Relaxed structures from a DFT study of an ordered monolayer of the amine C8H19N (R-NH2 → RNH2*, R = octyl) on bare Cu2O(111)

They can include metastable forms, forms that only their symmetry keeps from distorting, and reference structures, such as a clean host or a free molecule. Many lattices were held, and may come from another functional. Learned potentials proposed many of the starting structures, and made any amorphous part.

A slab (24 C, 32 Cu, 57 H, 3 N and 16 O atoms), relaxed in rev-vdW-DF2 with the first 24 atoms held:
132
Lattice="0 10.3618 0 -5.9824 0 0 0 0 42" pbc="T T F"
O -2.482 1.739 1
O -5.474 6.92 1
Cu -1.04 2.603 1.627
Cu -4.031 7.784 1.627
Cu -2.604 0.077 1.687
Cu -3.858 2.662 1.716
Cu -5.595 5.258 1.687
Cu -0.867 7.843 1.716
O -5.477 3.472 2.111
O -2.486 8.653 2.111
Cu -2.011 4.684 2.224
Cu -5.002 9.865 2.224
O -0.15 0.395 3.472
O -3.141 5.576 3.472
Cu -5.933 3.676 3.914
Cu -2.941 8.857 3.914
Cu -4.649 1.229 4.211
Cu -1.657 1.218 4.158
Cu -4.649 6.399 4.158
Cu -1.658 6.41 4.211
Cu -3.211 3.872 4.253
Cu -0.219 9.053 4.253
O -3.14 2.11 4.836
O -0.149 7.291 4.836
O -0.23 3.841 5.77
O -3.241 9.006 5.772
Cu -0.228 2.124 6.52
Cu -4.72 4.696 6.519
Cu -1.711 4.704 6.519
Cu -3.229 7.302 6.541
Cu -4.724 9.871 6.506
Cu -1.749 9.859 6.512
Cu -3.181 2.04 6.68
Cu -0.232 7.289 6.684
O -0.247 0.376 7.195
O -3.215 5.565 7.225
O -3.22 2.006 8.53
O -0.314 7.304 8.534
Cu -4.807 2.945 8.866
Cu -1.64 2.929 8.915
Cu -0.338 5.479 8.926
Cu -1.894 8.16 9.035
Cu -3.248 0.226 9.069
Cu -0.185 0.373 9.052
Cu -3.339 5.433 9.079
Cu -4.706 8.137 9.052
O -0.227 3.814 9.696
O -3.302 8.958 9.938
N -0.131 0.146 10.969
H -4.707 5.066 10.998
N -3.688 5.229 10.959
H -3.219 3.182 11.147
H -5.53 9.666 11.091
H -1.087 10.255 11.257
H -4.545 1.416 11.506
H -3.462 6.108 11.476
H -0.755 7.53 11.524
H -0.169 2.161 11.56
H -1.912 4.29 11.562
C -2.998 4.129 11.671
H -2.917 8.189 11.734
C -5.591 1.248 11.82
N -2.599 7.552 12.489
C -1.129 7.588 12.565
H -0.77 5.483 12.914
H -0.767 8.549 12.988
C -3.399 4.045 13.139
H -4.476 3.797 13.217
H -4.854 9.289 13.241
C -5.672 0.941 13.312
H -5.383 6.546 13.267
H -2.677 2.027 13.407
C -0.5 6.453 13.372
H -3.011 7.876 13.368
H -3.667 0.176 13.62
H -0.729 0.648 13.562
H -3.274 5.041 13.603
H -1.491 3.28 13.77
C -4.711 10.224 13.813
H -5.484 1.875 13.872
C -2.56 3.017 13.889
C -0.851 6.437 14.863
H -1.93 6.228 14.999
H -0.169 4.408 15.2
H -0.68 7.445 15.293
H -4.174 7.898 15.32
C -4.9 9.938 15.303
C -2.887 2.91 15.377
H -3.953 2.64 15.507
H -4.934 5.641 15.525
H -5.953 9.646 15.486
H -2.119 0.904 15.636
C -0.029 5.41 15.65
H -2.922 9.116 15.625
H -2.773 3.906 15.846
C -3.976 8.852 15.849
H -4.746 0.51 15.877
H -0.943 2.176 15.97
C -2.006 1.899 16.11
C -0.359 5.344 17.142
H -1.424 5.07 17.272
H -3.364 6.61 17.336
C -4.126 8.626 17.354
H -5.551 3.353 17.476
C -2.298 1.78 17.604
H -0.253 6.353 17.585
H -2.14 7.84 17.644
H -5.174 8.347 17.581
H -3.354 1.48 17.753
H -4.404 4.651 17.813
H -1.474 10.156 17.83
C -5.467 4.363 17.923
C -3.18 7.552 17.886
H -3.944 9.578 17.888
H -2.202 2.775 18.078
H -0.327 1.093 18.161
C -1.379 0.785 18.314
C -5.816 4.289 19.41
C -3.311 7.31 19.388
H -0.874 3.933 19.524
H -2.64 6.505 19.729
H -4.342 7.023 19.654
C -1.665 0.658 19.81
H -4.876 2.357 19.803
H -5.798 5.308 19.839
H -2.704 0.335 19.989
H -3.064 8.219 19.96
H -3.832 3.756 20.138
C -4.869 3.386 20.2
H -1.529 1.624 20.324
H -0.996 10.288 20.29
H -5.145 3.337 21.264

A slab (24 C, 32 Cu, 57 H, 3 N and 16 O atoms), relaxed in rev-vdW-DF2 with the first 24 atoms held:
132
Lattice="0 10.3618 0 -5.9824 0 0 0 0 42" pbc="T T F"
O -2.482 1.739 1
O -5.474 6.92 1
Cu -1.04 2.603 1.627
Cu -4.031 7.784 1.627
Cu -2.604 0.077 1.687
Cu -3.858 2.662 1.716
Cu -5.595 5.258 1.687
Cu -0.867 7.843 1.716
O -5.477 3.472 2.111
O -2.486 8.653 2.111
Cu -2.011 4.684 2.224
Cu -5.002 9.865 2.224
O -0.15 0.395 3.472
O -3.141 5.576 3.472
Cu -5.933 3.676 3.914
Cu -2.941 8.857 3.914
Cu -4.649 1.229 4.211
Cu -1.657 1.218 4.158
Cu -4.649 6.399 4.158
Cu -1.658 6.41 4.211
Cu -3.211 3.872 4.253
Cu -0.219 9.053 4.253
O -3.14 2.11 4.836
O -0.149 7.291 4.836
O -0.238 3.864 5.774
O -3.234 8.986 5.774
Cu -0.239 2.142 6.521
Cu -4.722 4.701 6.542
Cu -4.708 9.876 6.507
Cu -1.747 9.862 6.512
Cu -1.725 4.705 6.556
Cu -3.222 7.282 6.56
Cu -3.212 2.125 6.672
Cu -0.204 7.251 6.681
O -0.237 0.386 7.188
O -3.227 5.557 7.296
O -3.276 2.165 8.512
O -0.264 7.248 8.532
Cu -3.264 0.342 8.886
Cu -1.696 3.078 8.911
Cu -1.821 8.197 8.873
Cu -0.295 0.532 9.043
Cu -4.859 3.04 8.954
Cu -0.331 5.457 9.029
Cu -4.7 8.187 8.96
Cu -3.384 5.474 9.161
O -3.245 9.048 9.671
O -0.285 3.812 9.867
N -0.411 0.861 10.954
H -0.523 1.889 11.005
N -3.694 5.358 11.076
H -4.706 5.177 11.154
H -1.283 0.432 11.297
H -4.332 0.846 11.311
H -2.601 8.267 11.258
H -3.307 3.32 11.443
H -1.888 4.371 11.499
H -3.493 6.278 11.529
H -5.15 9.691 11.672
C -5.24 0.424 11.779
C -2.945 4.3 11.807
H -0.367 7.965 11.998
N -2.515 7.885 12.217
H -1.05 6.363 12.286
C -1.159 7.43 12.563
H -2.798 8.639 12.847
C -5.313 0.826 13.25
H -5.259 1.928 13.344
C -3.056 4.41 13.328
H -3.215 0.402 13.527
H -1.001 3.814 13.573
H -2.938 5.472 13.612
H -0.306 0.521 13.68
H -4.066 4.109 13.67
H -2.15 2.503 13.863
C -4.175 0.167 14.032
C -1.981 3.584 14.039
H -4.302 9.431 13.963
H -4.78 7.218 14.08
C -0.937 7.603 14.062
H -0.886 8.686 14.292
H -5.777 5.814 14.476
C -5.688 6.907 14.632
H -1.836 7.229 14.592
C -4.065 0.554 15.505
C -1.89 3.861 15.54
H -3.936 1.649 15.596
H -1.963 0.085 15.668
H -5.763 3.423 15.701
H -1.791 4.952 15.697
H -5.014 0.315 16.022
H -2.838 3.574 16.036
H -0.826 2.058 16.106
C -5.526 7.2 16.125
H -3.034 9.104 16.076
C -0.72 3.153 16.224
C -2.906 10.197 16.196
H -3.409 6.779 16.265
H -5.426 8.294 16.272
H -4.444 5.399 16.64
H -0.477 6.915 16.65
C -4.345 6.492 16.783
C -2.749 0.163 17.68
C -0.586 3.5 17.707
H -2.624 1.256 17.809
H -0.501 4.598 17.818
H -0.643 10.058 17.777
H -4.447 3.12 17.861
H -1.516 3.218 18.239
H -1.698 8.707 18.188
H -3.682 10.263 18.218
H -5.456 1.736 18.283
C -4.211 6.801 18.275
C -1.569 9.796 18.324
C -5.375 2.833 18.391
H -2.091 6.416 18.386
H -4.131 7.897 18.418
H -3.093 5.021 18.779
H -5.139 6.497 18.799
C -3.01 6.114 18.923
C -1.398 10.119 19.807
C -5.258 3.199 19.87
H -1.223 0.835 19.959
H -5.144 4.287 20
H -0.546 9.575 20.246
H -4.392 2.71 20.345
H -0.178 2.896 20.427
C -2.86 6.428 20.411
H -2.301 9.849 20.379
H -2.753 7.512 20.578
H -1.976 5.933 20.843
H -3.743 6.092 20.979

A slab (24 C, 32 Cu, 57 H, 3 N and 16 O atoms), relaxed in rev-vdW-DF2 with the first 24 atoms held:
132
Lattice="0 10.3618 0 -5.9824 0 0 0 0 42" pbc="T T F"
O -2.482 1.739 1
O -5.474 6.92 1
Cu -1.04 2.603 1.627
Cu -4.031 7.784 1.627
Cu -2.604 0.077 1.687
Cu -3.858 2.662 1.716
Cu -5.595 5.258 1.687
Cu -0.867 7.843 1.716
O -5.477 3.472 2.111
O -2.486 8.653 2.111
Cu -2.011 4.684 2.224
Cu -5.002 9.865 2.224
O -0.15 0.395 3.472
O -3.141 5.576 3.472
Cu -5.933 3.676 3.914
Cu -2.941 8.857 3.914
Cu -4.649 1.229 4.211
Cu -1.657 1.218 4.158
Cu -4.649 6.399 4.158
Cu -1.658 6.41 4.211
Cu -3.211 3.872 4.253
Cu -0.219 9.053 4.253
O -3.14 2.11 4.836
O -0.149 7.291 4.836
O -0.231 3.843 5.774
O -3.232 9.02 5.769
Cu -0.222 2.127 6.535
Cu -4.72 4.704 6.517
Cu -1.711 4.716 6.519
Cu -3.222 7.31 6.528
Cu -4.716 9.882 6.513
Cu -1.742 9.878 6.507
Cu -3.168 2.12 6.675
Cu -0.185 7.293 6.69
O -0.24 0.375 7.216
O -3.217 5.577 7.227
O -3.195 2.177 8.517
O -0.205 7.329 8.549
Cu -4.758 3.135 8.872
Cu -1.628 3.094 8.928
Cu -4.616 8.268 8.934
Cu -3.173 0.374 8.977
Cu -1.74 8.264 9.031
Cu -0.22 0.502 9.076
Cu -0.206 5.533 9.055
Cu -3.249 5.579 9.092
O -0.2 3.856 9.815
O -3.198 9.087 9.775
H -5.904 2.042 10.829
N -0.007 1.011 10.936
N -3.202 5.661 11.02
H -5.071 0.662 11.242
H -2.328 6.164 11.231
H -5.451 7.951 11.189
H -4.141 3.845 11.447
H -2.361 3.775 11.393
H -3.985 6.254 11.376
H -2.03 0.884 11.465
C -3.22 4.369 11.753
C -1.053 0.723 11.952
N -5.191 7.631 12.133
H -3.244 8.395 12.19
H -1.001 10.011 12.203
H -4.449 9.606 12.596
H -0.067 7.601 12.694
C -4.197 8.535 12.732
H -0.912 2.664 12.858
C -0.918 1.608 13.191
C -3.176 4.533 13.27
H -4.747 1.435 13.44
H -1.024 4.824 13.357
H -1.956 6.321 13.472
H -4.09 5.059 13.607
H -3.216 3.523 13.72
H -1.825 1.485 13.812
C -1.939 5.263 13.801
C -5.667 1.341 14.053
C -4.027 8.265 14.22
H -1.916 8.718 14.341
H -5.693 0.296 14.416
H -3.887 7.182 14.386
H -2.971 10.117 14.569
H -4.962 8.534 14.752
C -2.861 9.045 14.822
H -5.493 3.331 14.881
C -5.554 2.289 15.248
C -1.852 5.217 15.326
H -3.426 2.033 15.542
H -5.695 5.52 15.47
H -0.66 7.004 15.592
H -1.836 4.16 15.653
H -2.777 5.649 15.756
H -0.499 2.229 15.85
C -0.64 5.943 15.905
C -4.355 1.99 16.145
C -2.738 8.901 16.337
H -4.43 0.95 16.515
H -0.613 9.293 16.457
H -1.628 0.369 16.615
H -2.66 7.831 16.606
H -3.672 9.26 16.813
C -1.552 9.668 16.915
H -4.139 3.979 16.972
C -4.219 2.938 17.336
C -0.565 5.863 17.43
H -2.093 2.692 17.62
H -4.413 6.157 17.593
H -0.546 4.8 17.739
H -5.353 7.643 17.708
H -5.143 2.896 17.946
H -1.492 6.285 17.866
C -5.338 6.584 18.024
C -3.018 2.612 18.223
C -1.441 9.585 18.437
H -3.086 1.555 18.538
H -0.328 1.061 18.611
H -5.301 9.973 18.581
H -1.352 8.527 18.747
H -2.38 9.952 18.893
C -0.262 0.024 18.99
H -2.832 4.567 19.18
C -2.905 3.503 19.458
C -5.282 6.497 19.548
H -5.237 5.448 19.882
H -0.197 6.948 20.005
H -4.401 7.018 19.955
H -2.014 3.252 20.057
H -3.787 3.387 20.109
C -0.197 0.042 20.516
H -1.111 0.487 20.943
H -5.321 0.629 20.878
H -0.102 9.385 20.924

A slab (32 Cu and 16 O atoms), relaxed in rev-vdW-DF2 with the first 24 atoms held:
48
Lattice="0 10.3618 0 -5.9824 0 0 0 0 42" pbc="T T F"
O -2.482 1.739 1
O -5.474 6.92 1
Cu -1.04 2.603 1.627
Cu -4.031 7.784 1.627
Cu -2.604 0.077 1.687
Cu -3.858 2.662 1.716
Cu -5.595 5.258 1.687
Cu -0.867 7.843 1.716
O -5.477 3.472 2.111
O -2.486 8.653 2.111
Cu -2.011 4.684 2.224
Cu -5.002 9.865 2.224
O -0.15 0.395 3.472
O -3.141 5.576 3.472
Cu -5.933 3.676 3.914
Cu -2.941 8.857 3.914
Cu -4.649 1.229 4.211
Cu -1.657 1.218 4.158
Cu -4.649 6.399 4.158
Cu -1.658 6.41 4.211
Cu -3.211 3.872 4.253
Cu -0.219 9.053 4.253
O -3.14 2.11 4.836
O -0.149 7.291 4.836
O -0.213 3.795 5.769
O -3.264 8.98 5.76
Cu -4.669 4.703 6.38
Cu -4.771 9.899 6.387
Cu -0.238 2.081 6.511
Cu -1.706 4.665 6.459
Cu -3.216 7.268 6.508
Cu -1.758 9.832 6.458
Cu -3.267 1.882 6.689
Cu -0.132 7.064 6.692
O -0.294 0.353 7.195
O -3.174 5.539 7.19
O -3.373 1.542 8.538
O -0.089 6.718 8.541
Cu -3.587 4.413 8.676
Cu -5.851 9.589 8.679
Cu -1.882 2.536 9.045
Cu -1.58 7.716 9.039
Cu -3.301 10.109 9.047
Cu -4.9 2.433 9.109
Cu -0.16 4.923 9.051
Cu -4.541 7.608 9.106
O -0.387 3.268 9.778
O -3.074 8.451 9.77

A slab (8 C, 16 Cu, 19 H, 1 N and 8 O atoms), relaxed in rev-vdW-DF2 with the first 12 atoms held:
52
Lattice="2.9912 -5.1809 0 2.9912 5.1809 0 0 0 42" pbc="T T F"
O 3.5 1.739 1
Cu 1.951 -2.578 1.627
Cu 3.378 0.077 1.687
Cu 2.124 2.662 1.716
O 3.496 -1.709 2.111
Cu 0.98 -0.497 2.224
O 2.842 -4.786 3.472
Cu 3.041 -1.505 3.914
Cu 1.334 1.229 4.211
Cu 4.325 1.218 4.158
Cu 2.772 3.872 4.253
O 2.842 2.11 4.836
O 2.756 -1.342 5.77
Cu 2.762 -3.052 6.522
Cu 1.276 -0.479 6.512
Cu 4.244 -0.484 6.519
Cu 2.77 2.108 6.683
O 5.754 0.389 7.203
O 2.677 2.12 8.531
Cu 2.624 0.298 8.947
Cu 4.081 -2.179 8.961
Cu 1.236 -2.138 9.015
Cu 5.652 0.392 9.059
O 2.684 -1.33 9.817
N 5.221 0.375 10.944
H 4.405 -0.26 10.976
H 4.866 1.319 11.159
H 1.787 1.349 11.285
H 0.789 -0.905 11.564
C 0.257 -0.019 11.952
C 1.251 1.102 12.222
H 3.694 -3.161 12.519
H 5.735 -0.301 12.896
H 3.817 2.134 12.884
H 2.82 -0.173 12.984
C 2.237 0.707 13.321
C 3.189 1.825 13.744
H 2.6 2.723 14.015
H 1.671 0.37 14.212
H 2.722 -2.404 14.464
H 4.626 0.498 14.666
C 4.081 1.428 14.92
C 2.096 -2.68 15.335
H 1.555 -1.758 15.625
H 3.441 1.172 15.787
H 4.681 -1.802 16.031
H 3.521 -4.054 16.201
C 3.002 -3.12 16.487
C 4.03 -2.06 16.883
H 3.535 -1.131 17.212
H 2.377 -3.377 17.362
H 1.684 2.775 17.705

A slab (8 C, 16 Cu, 19 H, 1 N and 8 O atoms), relaxed in rev-vdW-DF2 with the first 12 atoms held:
52
Lattice="2.9912 -5.1809 0 2.9912 5.1809 0 0 0 42" pbc="T T F"
O 3.5 1.739 1
Cu 1.951 -2.578 1.627
Cu 3.378 0.077 1.687
Cu 2.124 2.662 1.716
O 3.496 -1.709 2.111
Cu 0.98 -0.497 2.224
O 2.842 -4.786 3.472
Cu 3.041 -1.505 3.914
Cu 1.334 1.229 4.211
Cu 4.325 1.218 4.158
Cu 2.772 3.872 4.253
O 2.842 2.11 4.836
O 2.76 -1.348 5.773
Cu 2.768 -3.06 6.525
Cu 1.278 -0.485 6.514
Cu 4.253 -0.492 6.517
Cu 2.779 2.09 6.681
O 5.759 0.383 7.214
O 2.704 2.078 8.53
Cu 2.662 0.262 8.95
Cu 1.276 -2.209 9.013
Cu 4.113 -2.224 8.969
Cu 5.687 0.311 9.073
O 2.71 -1.371 9.803
H 4.333 -0.005 11
N 5.359 0.106 10.97
H 2.747 4.369 11.244
H 2.728 -3.048 11.421
H 1.907 0.771 11.445
C 2.831 -4.023 11.924
C 1.283 0.908 12.351
H 1.105 -1.223 12.788
H 5.168 1.154 12.817
H 1.654 1.817 12.861
H 3.509 -0.798 12.971
C 1.431 -0.291 13.293
C 2.853 -0.504 13.814
H 0.748 -0.152 14.154
H 3.247 0.455 14.202
H 2.527 -2.52 14.524
H 2.04 3.169 14.61
C 2.932 -1.565 14.913
C 4.343 -1.801 15.452
H 2.266 -1.274 15.748
H 4.718 -0.871 15.923
H 1.049 1.308 15.982
H 3.54 1.762 16.164
C 1.429 2.231 16.46
C 2.843 1.99 16.988
H 3.735 -2.742 17.304
H 3.23 2.882 17.508
H 2.876 1.148 17.698

A slab (8 C, 16 Cu, 19 H, 1 N and 8 O atoms), relaxed in rev-vdW-DF2 with the first 12 atoms held:
52
Lattice="2.9912 -5.1809 0 2.9912 5.1809 0 0 0 42" pbc="T T F"
O 3.5 1.739 1
Cu 1.951 -2.578 1.627
Cu 3.378 0.077 1.687
Cu 2.124 2.662 1.716
O 3.496 -1.709 2.111
Cu 0.98 -0.497 2.224
O 2.842 -4.786 3.472
Cu 3.041 -1.505 3.914
Cu 1.334 1.229 4.211
Cu 4.325 1.218 4.158
Cu 2.772 3.872 4.253
O 2.842 2.11 4.836
O 2.76 -1.349 5.774
Cu 2.768 -3.065 6.523
Cu 1.278 -0.484 6.52
Cu 4.25 -0.489 6.521
Cu 2.77 2.106 6.681
O 5.758 0.38 7.225
O 2.694 2.114 8.529
Cu 2.644 0.288 8.923
Cu 4.119 -2.178 8.989
Cu 1.258 -2.147 8.987
Cu 5.645 0.452 9.085
O 2.699 -1.34 9.794
H 4.218 0.245 10.968
N 5.214 0.518 10.979
H 2.264 -3.679 11.281
H 1.822 0.57 11.374
H 3.073 3.841 11.418
C 2.962 4.814 11.924
C 1.336 0.197 12.296
H 1.968 -0.642 12.644
H 5.345 -0.521 12.837
H 3.782 -2.99 13
H 3.279 2.109 12.995
C 1.311 1.284 13.372
C 2.718 1.664 13.84
H 3.265 0.738 14.111
H 0.724 0.927 14.242
H 1.723 -1.767 14.616
H 2.181 3.544 14.777
C 2.742 2.622 15.031
C 4.157 2.995 15.477
H 4.702 2.075 15.769
H 2.197 2.164 15.879
H 3.189 -0.381 16.205
H 0.654 -0.273 16.344
C 1.206 -1.187 16.635
C 2.631 -0.819 17.05
H 3.189 -1.71 17.384
H 3.652 3.573 17.5
H 2.641 -0.089 17.875

A slab (16 Cu and 8 O atoms), relaxed in rev-vdW-DF2 with the first 12 atoms held:
24
Lattice="2.9912 -5.1809 0 2.9912 5.1809 0 0 0 42" pbc="T T F"
O 3.5 1.739 1
Cu 1.951 -2.578 1.627
Cu 3.378 0.077 1.687
Cu 2.124 2.662 1.716
O 3.496 -1.709 2.111
Cu 0.98 -0.497 2.224
O 2.842 -4.786 3.472
Cu 3.041 -1.505 3.914
Cu 1.334 1.229 4.211
Cu 4.325 1.218 4.158
Cu 2.772 3.872 4.253
O 2.842 2.11 4.836
O 2.762 -1.389 5.765
Cu 1.263 -0.521 6.447
Cu 4.279 -0.483 6.387
Cu 2.771 -3.103 6.506
Cu 2.778 1.862 6.692
O 5.774 0.35 7.186
O 2.727 1.47 8.536
Cu 5.473 -0.855 8.63
Cu 2.829 -0.328 9.036
Cu 4.191 -2.821 9.111
Cu 4.216 2.46 9.052
O 2.725 -1.989 9.781
